Relaxed point defects in Bi4Se3 (R-3m)

Each is one defect in a periodic cell, named by the atoms that it adds and removes. Nearby atoms may have rearranged, and its site needn't be the most stable one. Unless it was free, the lattice is the bulk crystal's, which may come from another functional.

One Se vacancy (Bi28Se20), relaxed in r2SCAN+rVV10:
48
Lattice="10.6733 3.6973 0 -2.1347 -11.092 0 -2.1347 -1.2324 -13.593" pbc="T T T"
Bi -2.206 -11.051 -11.729
Bi 0.097 -7.345 -11.73
Bi 2.151 -3.792 -11.725
Bi 6.427 -3.794 -11.728
Bi -2.14 -3.688 -11.7
Bi 4.247 -0.019 -11.703
Se 6.472 -6.146 -10.253
Se 0.019 -9.841 -10.241
Se -2.112 -6.165 -10.249
Se 2.089 -6.137 -10.241
Se 4.254 -2.523 -10.224
Se -0.006 -2.434 -10.239
Bi 6.371 1.315 -9.953
Bi -2.13 -8.59 -7.782
Bi 4.22 -4.902 -7.769
Bi 0.002 -4.829 -7.735
Bi 2.16 -1.136 -7.683
Bi 6.434 -0.933 -7.729
Bi 8.602 2.605 -7.6
Bi 2.097 -8.478 -7.538
Bi 6.379 -3.6 -6.168
Bi 2.135 -3.627 -5.973
Bi -2.044 -10.96 -5.887
Bi 4.308 -7.275 -5.869
Bi -0.123 -7.236 -5.932
Bi 4.26 0.103 -5.889
Bi 8.591 0.132 -5.898
Se -0.033 -9.845 -3.374
Se 2.138 -6.131 -3.37
Se 6.439 -6.133 -3.393
Se -0.053 -2.472 -3.379
Se 4.313 -2.511 -3.398
Se 8.566 -2.487 -3.366
Se 6.432 1.31 -3.381
Bi -0.023 -4.912 -1.851
Bi 2.255 -8.591 -1.803
Bi 4.268 -4.899 -1.848
Bi 8.555 -4.949 -1.836
Bi 6.364 -1.318 -1.807
Bi 2.105 -1.154 -1.81
Bi 8.539 2.47 -1.835
Se 2.207 -3.739 -0.07
Se 4.225 -0.04 -0.12
Se -0.02 -7.385 -0.018
Se 4.243 -7.441 -0.016
Se 6.403 -3.617 -0.045
Se 0.062 -0.021 -0.039
Se 8.547 0.027 -0.034
